Relaxed structures: P63/mmc BaAgSb(10-10) on Fm-3m KBr(100)

1 cell of BaAgSb(10-10) on 2 of KBr(100), with [1-210] along [011]; the film is strained by +0.5% and −4.5% in the plane and +1.5% along its normal. The learned potential PET-MAD placed the film on the substrate, for up to three pairs of terminations. DFT then relaxed up to 6 Å on each side of the interface, with the rest of the substrate held and the rest of the film rigid, and the same atoms of each slab alone.

The interface (12 Ag, 12 Ba, 12 Br, 12 K and 12 Sb atoms), relaxed in r2SCAN+rVV10:
60
Lattice="4.6282 0 0 0 9.2563 0 0 0 60.48" pbc="T T F"
K 2.315 2.314 7.722
Br 0 4.626 7.705
K 2.315 6.942 7.722
Br 0 9.254 7.705
K 0.012 0.008 10.976
Br 2.309 2.313 10.986
K 0.012 4.636 10.976
Br 2.309 6.941 10.986
Br 0 0 14.257
K 2.314 2.314 14.257
Br 0 4.628 14.257
K 2.314 6.942 14.257
K 0 0 17.529
Br 2.314 2.314 17.529
K 0 4.628 17.529
Br 2.314 6.942 17.529
K 2.313 6.961 20.664
K 2.313 2.334 20.795
Br 4.627 0.079 20.899
Br 4.627 4.589 20.898
Br 2.313 6.963 23.688
K 0 4.713 24.641
K 4.628 9.227 24.623
Br 2.315 2.342 25.699
Ag 2.319 6.986 26.356
Sb 0.004 6.989 27.585
Ba 2.318 0.124 28.921
Ba 2.319 4.606 28.932
Sb 0.005 2.363 30.303
Ag 0.004 6.995 30.33
Ag 2.319 2.364 31.803
Sb 2.319 6.993 31.756
Ba 0.005 0.052 33.177
Ba 0.004 4.678 33.18
Sb 2.319 2.365 34.59
Ag 2.319 6.993 34.565
Sb 0.005 6.993 36.025
Ag 0.005 2.365 36.05
Ba 2.319 0.052 37.436
Ba 2.318 4.678 37.438
Sb 0.005 2.365 38.849
Ag 0.005 6.993 38.824
Ag 2.319 2.365 40.309
Sb 2.319 6.993 40.284
Ba 0.005 0.052 41.695
Ba 0.004 4.678 41.697
Sb 2.319 2.365 43.108
Ag 2.319 6.993 43.082
Sb 0.005 6.993 44.542
Ag 0.005 2.365 44.568
Ba 2.319 0.052 45.953
Ba 2.318 4.678 45.956
Ag 0.009 6.994 47.324
Sb 0.006 2.364 47.372
Ag 2.321 2.366 48.82
Sb 2.322 6.991 48.867
Ba 0.01 0.049 50.137
Ba 0.005 4.678 50.139
Sb 2.322 2.359 51.61
Ag 0.007 2.359 52.816

The strained slab of P63/mmc BaAgSb(10-10) alone (12 Ag, 12 Ba and 12 Sb atoms), relaxed in r2SCAN+rVV10:
36
Lattice="4.6282 0 0 0 9.2563 0 0 0 40.32" pbc="T T F"
Ag 2.319 6.998 6.953
Sb 0.005 7.001 8.134
Ba 2.318 0.052 9.567
Ba 2.319 4.694 9.57
Sb 0.005 2.373 10.877
Ag 0.005 7.002 10.905
Ag 2.319 2.373 12.388
Sb 2.319 7.002 12.359
Ba 0.004 0.062 13.771
Ba 0.004 4.687 13.773
Sb 2.319 2.375 15.184
Ag 2.318 7.002 15.159
Ag 0.004 2.375 16.644
Sb 0.004 7.003 16.619
Ba 2.319 0.062 18.029
Ba 2.317 4.687 18.032
Sb 0.004 2.375 19.442
Ag 0.004 7.002 19.417
Ag 2.319 2.375 20.903
Sb 2.318 7.003 20.877
Ba 0.004 0.062 22.288
Ba 0.004 4.687 22.291
Sb 2.319 2.375 23.701
Ag 2.318 7.002 23.676
Sb 0.004 7.003 25.136
Ag 0.004 2.375 25.161
Ba 2.319 0.062 26.547
Ba 2.317 4.687 26.549
Ag 0.009 7.003 27.917
Sb 0.005 2.373 27.965
Ag 2.32 2.375 29.414
Sb 2.321 7 29.461
Ba 0.009 0.059 30.731
Ba 0.005 4.688 30.733
Sb 2.321 2.368 32.204
Ag 0.007 2.369 33.409
